Relaxed structures: P4/nmm HfSiS(001) on Fm-3m GeTe(110)

6 cells of HfSiS(001) on 3 of GeTe(110), with [100] along [1-1-2]; the film is strained by +3.6% and −2.4% in the plane and −0.2% along its normal. The learned potential PET-MAD placed the film on the substrate, for up to three pairs of terminations. DFT then relaxed up to 6 Å on each side of the interface, with the rest of the substrate held and the rest of the film rigid, and the same atoms of each slab alone.

The interface (33 Ge, 24 Hf, 24 S, 24 Si and 33 Te atoms), relaxed in r2SCAN+rVV10:
138
Lattice="4.2036 5.9447 0 -8.4071 5.9447 0 0 0 51.2" pbc="T T F"
Te 0.003 2.885 6.53
Te -4.201 8.83 6.53
Te 0.002 8.83 6.53
Ge 0.003 0.172 6.824
Ge -4.2 6.117 6.824
Ge 0.003 6.117 6.824
Ge -2.098 3.04 8.418
Ge 2.106 3.04 8.418
Ge -2.098 8.985 8.418
Te -6.303 5.878 8.66
Te -2.099 5.878 8.66
Te 2.104 5.878 8.66
Ge 0.002 0.193 10.943
Te 0 2.919 10.861
Ge -4.202 6.138 10.943
Ge 0.002 6.138 10.943
Te -4.204 8.864 10.861
Te 0 8.864 10.861
Ge -2.102 2.972 12.896
Ge 2.102 2.972 12.896
Te -6.305 5.945 12.896
Te -2.102 5.945 12.896
Te 2.102 5.945 12.896
Ge -2.102 8.917 12.896
Ge 0 0 14.998
Te -4.204 2.972 14.998
Te 0 2.972 14.998
Ge -4.204 5.945 14.998
Ge 0 5.945 14.998
Te -4.204 8.917 14.998
Ge -2.102 2.972 17.1
Ge 2.102 2.972 17.1
Te -6.305 5.945 17.1
Te -2.102 5.945 17.1
Te 2.102 5.945 17.1
Ge -2.102 8.917 17.1
Ge 0 0 19.202
Te -4.204 2.972 19.202
Te 0 2.972 19.202
Ge -4.204 5.945 19.202
Ge 0 5.945 19.202
Te -4.204 8.917 19.202
Ge -2.102 2.972 21.303
Ge 2.102 2.972 21.303
Te -6.305 5.945 21.303
Te -2.102 5.945 21.303
Te 2.102 5.945 21.303
Ge -2.102 8.917 21.303
Ge 0.003 0.232 23.267
Te 0.016 2.951 23.339
Ge -4.216 6.182 23.268
Ge -0.012 6.177 23.264
Te -4.212 8.899 23.346
Te -0.006 8.896 23.332
Te -6.278 5.929 25.498
Te 2.091 5.901 25.534
Te -2.076 5.925 25.588
Ge -2.101 3.072 25.661
Ge -2.101 9.041 25.699
Ge 2.094 3.058 25.755
Ge 0.012 0.196 27.348
Ge -4.213 6.201 27.424
Ge 0.027 6.208 27.428
Te -4.176 2.975 27.507
Te -0.059 2.886 27.573
Te -4.176 8.904 27.636
S -0.936 4.615 30.606
S -3.711 6.548 30.592
S 1.194 7.54 30.601
S -6.521 8.546 30.596
S -1.63 9.555 30.598
S -4.43 11.541 30.584
Hf -4.074 9.051 31.543
Hf -0.569 2.119 31.562
Hf -3.374 4.089 31.571
Hf 1.527 5.082 31.575
Hf -6.176 6.075 31.573
Hf -1.268 7.07 31.58
Si -1.971 3.103 33.707
Si 0.482 3.599 33.69
Si -4.774 5.084 33.708
Si -2.323 5.582 33.693
Si 0.131 6.077 33.711
Si 2.583 6.571 33.69
Si -7.578 7.069 33.706
Si -5.125 7.562 33.686
Si -2.677 8.062 33.703
Si -0.221 8.553 33.692
Si -5.471 10.037 33.703
Si -3.024 10.535 33.687
Hf -0.921 4.59 35.85
Hf -3.723 6.572 35.85
Hf 1.181 7.563 35.85
Hf -6.526 8.553 35.85
Hf -1.621 9.544 35.85
Hf -4.424 11.526 35.85
S -0.571 2.113 36.73
S -3.373 4.095 36.73
S 1.531 5.086 36.73
S -6.176 6.076 36.73
S -1.272 7.067 36.73
S -4.074 9.049 36.73
S -0.921 4.59 38.658
S -3.723 6.572 38.658
S 1.181 7.563 38.658
S -6.526 8.554 38.658
S -1.621 9.544 38.658
S -4.424 11.526 38.658
Hf -0.57 2.113 39.538
Hf -3.373 4.095 39.538
Hf 1.532 5.085 39.538
Hf -6.175 6.076 39.538
Hf -1.271 7.067 39.538
Hf -4.073 9.049 39.538
Si 0.48 3.601 41.648
Si -2.323 5.582 41.648
Si 2.581 6.573 41.648
Si -5.125 7.564 41.648
Si -0.221 8.555 41.648
Si -3.023 10.536 41.648
Si -1.97 3.107 41.673
Si -4.772 5.089 41.673
Si 0.132 6.079 41.673
Si -7.574 7.07 41.673
Si -2.67 8.061 41.673
Si -5.473 10.043 41.673
Hf -0.918 4.592 43.773
Hf -3.721 6.574 43.773
Hf 1.183 7.564 43.773
Hf -6.523 8.555 43.773
Hf -1.619 9.546 43.773
Hf -4.421 11.527 43.773
S -0.569 2.116 44.737
S -3.371 4.097 44.737
S 1.533 5.088 44.737
S -6.173 6.079 44.737
S -1.269 7.07 44.737
S -4.071 9.051 44.737

The strained slab of P4/nmm HfSiS(001) alone (24 Hf, 24 S and 24 Si atoms), relaxed in r2SCAN+rVV10:
72
Lattice="4.2036 5.9447 0 -8.4071 5.9447 0 0 0 28" pbc="T T F"
S -0.92 4.588 6.89
S -3.722 6.57 6.89
S 1.182 7.561 6.89
S -6.524 8.552 6.89
S -1.62 9.542 6.89
S -4.423 11.524 6.89
Hf -0.569 2.112 7.877
Hf -3.372 4.093 7.877
Hf 1.532 5.084 7.877
Hf -6.174 6.075 7.877
Hf -1.27 7.065 7.877
Hf -4.072 9.047 7.877
Si -1.971 3.102 10.017
Si 0.481 3.598 10.001
Si -4.773 5.084 10.017
Si -2.321 5.579 10.001
Si 0.131 6.075 10.017
Si 2.583 6.57 10.001
Si -7.575 7.066 10.017
Si -5.123 7.561 10.001
Si -2.671 8.056 10.017
Si -0.219 8.552 10.001
Si -5.473 10.038 10.017
Si -3.022 10.533 10.001
Hf -0.92 4.589 12.162
Hf -3.722 6.57 12.162
Hf 1.182 7.561 12.162
Hf -6.524 8.552 12.162
Hf -1.62 9.543 12.162
Hf -4.423 11.524 12.162
S -0.57 2.112 13.041
S -3.372 4.093 13.041
S 1.532 5.084 13.041
S -6.175 6.075 13.041
S -1.27 7.065 13.041
S -4.073 9.047 13.041
S -0.92 4.589 14.97
S -3.722 6.57 14.97
S 1.182 7.561 14.97
S -6.524 8.552 14.97
S -1.62 9.543 14.97
S -4.423 11.524 14.97
Hf -0.569 2.111 15.85
Hf -3.372 4.093 15.85
Hf 1.533 5.084 15.85
Hf -6.174 6.074 15.85
Hf -1.27 7.065 15.85
Hf -4.072 9.047 15.85
Si -1.968 3.105 17.985
Si 0.481 3.599 17.96
Si -4.771 5.087 17.985
Si -2.322 5.58 17.96
Si 0.133 6.078 17.985
Si 2.583 6.571 17.96
Si -7.573 7.069 17.985
Si -5.124 7.562 17.96
Si -2.669 8.059 17.985
Si -0.22 8.553 17.96
Si -5.471 10.041 17.985
Si -3.022 10.534 17.96
Hf -0.917 4.59 20.085
Hf -3.72 6.572 20.085
Hf 1.185 7.563 20.085
Hf -6.522 8.553 20.085
Hf -1.618 9.544 20.085
Hf -4.42 11.526 20.085
S -0.567 2.114 21.049
S -3.37 4.096 21.049
S 1.534 5.087 21.049
S -6.172 6.077 21.049
S -1.268 7.068 21.049
S -4.07 9.05 21.049
